Relaxed structures from a DFT study of interstitial B at the Σ11 (113)[1-10] symmetric tilt grain boundary in fluorite CoSi2

They can include metastable forms and reference structures, such as a clean host or a free molecule. Learned potentials proposed many of the starting structures, and made any amorphous part.

A slab (BCo60Si120), relaxed in r2SCAN with the first 26 atoms held:
181
Lattice="9.3966 6.233 0 -5.638 6.233 0 0 0 36.9" pbc="T T F"
Si 1.898 6.158 16.86
Si 3.777 12.391 16.86
Si -1.894 6.297 16.988
Si 5.623 6.297 16.988
Co -0.006 2.196 17.152
Co 1.874 8.429 17.152
Si -3.769 4.502 17.34
Si 3.748 4.502 17.34
Si -0.004 4.662 17.339
Si 1.875 10.895 17.339
Co -3.834 6.801 18.39
Co 3.683 6.801 18.39
Co 0.057 6.857 18.439
Co 7.574 6.857 18.439
Si -1.757 2.994 18.504
Si 1.75 2.966 18.503
Si 0.123 9.226 18.504
Si 3.63 9.199 18.503
Si -3.775 4.689 19.567
Si 3.742 4.689 19.567
Si 0.009 4.753 19.599
Si 1.889 10.986 19.599
Si -1.894 6.41 19.857
Si 5.624 6.41 19.857
Si 0.006 0.122 19.954
Si 1.886 6.355 19.954
Si 0.005 3.168 6.515
Si 1.849 9.363 6.546
Co 0.108 5.473 6.821
Co 7.648 5.399 6.93
Si 2.689 5.82 7.07
Si 3.747 7.972 7.102
Si 0.045 7.798 7.186
Si 7.687 7.78 7.242
Si 1.764 1.616 7.282
Si -1.832 6.072 7.882
Si 5.878 6.102 8.02
Si -5.557 6.176 8.021
B 1.068 6.228 8.247
Co -1.89 8.322 8.276
Co 5.644 8.315 8.257
Si 3.824 4.351 8.628
Co 1.913 8 8.559
Co 0.029 2.188 8.674
Si -3.752 4.329 8.719
Si -0.014 4.409 8.799
Si 1.934 10.432 8.815
Si -1.955 2.688 9.596
Si 1.985 2.845 9.555
Si -0.009 8.869 9.566
Si 3.81 8.862 9.594
Co 1.927 5.224 9.756
Co 5.655 4.915 9.896
Co -1.918 4.997 9.912
Co 3.799 11.125 9.95
Si -1.895 7.268 10.333
Si 5.648 7.223 10.354
Si -0.027 0.89 10.465
Si 1.87 7.293 10.628
Si 3.798 5.545 11.128
Si 7.518 5.521 11.122
Si -0.021 5.584 11.114
Si -3.752 5.576 11.17
Co 1.872 1.661 11.543
Co -0.057 7.828 11.638
Co 7.498 7.789 11.605
Co 3.807 7.798 11.65
Si -1.897 3.86 11.949
Si 1.898 3.951 11.878
Si 5.629 3.865 11.974
Si 3.78 10.076 11.985
Si -0.014 2.162 12.797
Si -1.913 8.4 12.825
Si 1.877 8.404 12.835
Si 5.661 8.397 12.842
Co 0.009 4.469 13.079
Co 1.882 10.695 13.13
Co -3.749 4.464 13.175
Co 3.747 4.458 13.15
Si -3.769 6.735 13.578
Si -0.01 6.715 13.631
Si 3.761 6.705 13.644
Si 7.525 6.708 13.628
Si -1.863 5.025 14.338
Si 1.864 5.025 14.332
Si 5.638 5.021 14.343
Si 3.757 11.262 14.346
Co 0.004 1.051 14.873
Co -1.892 7.263 14.878
Co 1.872 7.276 14.88
Co 5.643 7.261 14.892
Si -0.006 3.363 15.047
Si 3.756 3.32 15.123
Si 1.87 9.592 15.077
Si 5.643 9.551 15.135
Si 1.944 1.594 16.059
Si 3.829 7.829 16.062
Si -0.088 7.85 16.074
Si 7.442 7.852 16.076
Co -1.853 3.932 16.394
Co 1.844 3.88 16.379
Co 5.657 3.928 16.397
Co 3.726 10.112 16.386
Co 1.868 4.016 20.518
Co -1.877 4.078 20.499
Co 5.64 4.079 20.498
Co 3.749 10.249 20.517
Si 1.878 1.737 20.758
Si -0.006 8 20.758
Si 3.758 7.971 20.759
Si 7.511 8 20.758
Si -0.013 3.453 21.746
Si 3.764 3.459 21.744
Si 1.866 9.687 21.745
Si 5.643 9.692 21.745
Co -0.004 1.18 21.95
Co -1.882 7.415 21.93
Co 1.876 7.413 21.95
Co 5.636 7.415 21.93
Si -1.888 5.171 22.52
Si 1.877 5.164 22.509
Si 5.629 5.171 22.52
Si 3.756 11.397 22.509
Si -3.758 6.849 23.203
Si 3.76 6.849 23.204
Si -0.007 6.862 23.22
Si 7.51 6.861 23.221
Co -3.765 4.594 23.724
Co -0.002 4.602 23.704
Co 3.752 4.594 23.724
Co 1.877 10.834 23.704
Si -0.01 2.302 24.013
Si -1.892 8.521 24.03
Si 1.869 8.535 24.013
Si 5.625 8.521 24.03
Si -1.875 4.028 24.89
Si 1.868 4.009 24.886
Si 5.643 4.027 24.89
Si 3.748 10.243 24.887
Co 1.843 1.705 25.225
Co 3.723 7.938 25.225
Co 0.011 7.976 25.238
Co 7.528 7.976 25.238
Si -3.771 5.705 25.711
Si 0.032 5.728 25.675
Si 3.747 5.705 25.711
Si 7.55 5.729 25.675
Si -1.886 7.407 26.418
Si 5.631 7.407 26.418
Si -0.025 1.166 26.504
Si 1.855 7.399 26.504
Co 1.841 5.125 26.945
Co -1.815 5.177 26.904
Co 5.702 5.177 26.904
Co 3.72 11.359 26.945
Si 1.808 2.824 27.176
Si -1.876 2.875 27.232
Si 0.003 9.108 27.232
Si 3.687 9.057 27.177
Si -3.682 4.613 28.015
Si 3.836 4.613 28.015
Si -0.068 4.55 28.167
Si 1.811 10.783 28.167
Co -1.944 8.599 28.337
Co 5.573 8.598 28.337
Co -0.043 2.297 28.575
Co 1.836 8.53 28.575
Si 0.011 0.059 28.933
Si -1.862 6.331 28.939
Si 1.891 6.292 28.933
Si 5.655 6.331 28.939
Co 1.912 3.968 29.231
Co 3.791 10.201 29.231
Si -0.124 8.045 29.567
Si 7.393 8.045 29.567
Si 1.912 1.696 29.654
Si 3.791 7.929 29.654
Co -3.761 5.688 29.97
Co 3.757 5.688 29.969
Si 3.922 3.504 30.416
Si 5.802 9.737 30.416
